Relaxed structures: Fm-3m Na2O(110) on Fd-3m Ge(110)

1 cell of Na2O(110) on 1 of Ge(110), with [1-10] along [1-10]; the film is strained by +3.6% and +3.6% in the plane and −2.0% along its normal. The learned potential PET-MAD placed the film on the substrate, for up to three pairs of terminations. DFT then relaxed up to 6 Å on each side of the interface, with the rest of the substrate held and the rest of the film rigid, and the same atoms of each slab alone.

The interface (22 Ge, 2 H, 20 Na and 10 O atoms), relaxed in r2SCAN+rVV10:
54
Lattice="4.0008 0 0 0 5.658 0 0 0 53.76" pbc="T T F"
H 0.011 1.942 6.738
H 2.002 5.136 6.734
Ge 0.004 2.852 7.98
Ge 2.004 4.229 7.98
Ge 2.004 0.001 9.952
Ge 0.004 1.418 9.951
Ge 0.002 2.829 11.954
Ge 2.003 4.246 11.954
Ge 2 0 13.954
Ge 0 1.415 13.954
Ge 0 2.829 15.955
Ge 2 4.244 15.955
Ge 2 0 17.955
Ge 0 1.415 17.955
Ge 0 2.829 19.956
Ge 2 4.244 19.956
Ge 2 0 21.956
Ge 0 1.415 21.956
Ge 1.999 4.224 23.913
Ge 3.999 2.817 24.005
Ge 1.998 0.014 25.855
Ge 3.998 1.413 26.059
Ge 1.999 4.424 27.893
Ge 3.999 3.008 28.03
Na 1.999 1.046 29.495
O 3.999 2.414 29.866
Na 1.999 3.678 30.404
Na 3.999 1.119 31.771
O 1.999 5.342 32.005
Na 3.999 4.13 32.068
Na 1.998 1.144 33.793
O 3.999 2.574 33.791
Na 1.998 3.946 33.897
Na 3.999 1.156 35.734
Na 3.999 3.996 35.735
O 1.998 5.405 35.735
Na 1.998 1.167 37.627
O 3.998 2.576 37.627
Na 1.999 3.985 37.627
Na 3.999 1.156 39.519
Na 3.999 3.996 39.52
O 1.998 5.405 39.519
Na 1.998 1.167 41.412
O 3.998 2.576 41.411
Na 1.999 3.985 41.411
Na 3.999 1.15 43.293
Na 3.998 4.002 43.294
O 2 5.405 43.272
Na 1.999 1.176 45.166
Na 1.998 3.976 45.164
O 3.998 2.577 45.259
O 2 5.405 46.937
Na 4 1.027 47.088
Na 0.002 4.122 47.087

The strained slab of Fm-3m Na2O(110) alone (20 Na and 10 O atoms), relaxed in r2SCAN+rVV10:
30
Lattice="4.0008 0 0 0 5.658 0 0 0 30.24" pbc="T T F"
Na 2.001 1.328 6.605
Na 1.999 3.891 6.606
O 3.999 2.611 6.756
O 1.997 5.441 8.434
Na 3.999 1.183 8.529
Na 3.998 4.041 8.528
Na 1.998 1.208 10.399
O 3.999 2.611 10.421
Na 1.998 4.014 10.4
Na 3.999 1.191 12.281
Na 3.998 4.031 12.282
O 1.997 5.44 12.281
Na 1.998 1.202 14.174
O 3.998 2.611 14.174
Na 1.998 4.02 14.174
Na 3.999 1.191 16.066
Na 3.998 4.031 16.066
O 1.997 5.44 16.066
Na 1.998 1.202 17.959
O 3.998 2.611 17.958
Na 1.998 4.02 17.958
Na 3.999 1.185 19.84
Na 3.998 4.037 19.84
O 1.999 5.44 19.819
Na 1.998 1.211 21.712
Na 1.998 4.011 21.711
O 3.997 2.612 21.806
O 2 5.44 23.484
Na 3.999 1.062 23.635
Na 0.001 4.157 23.634
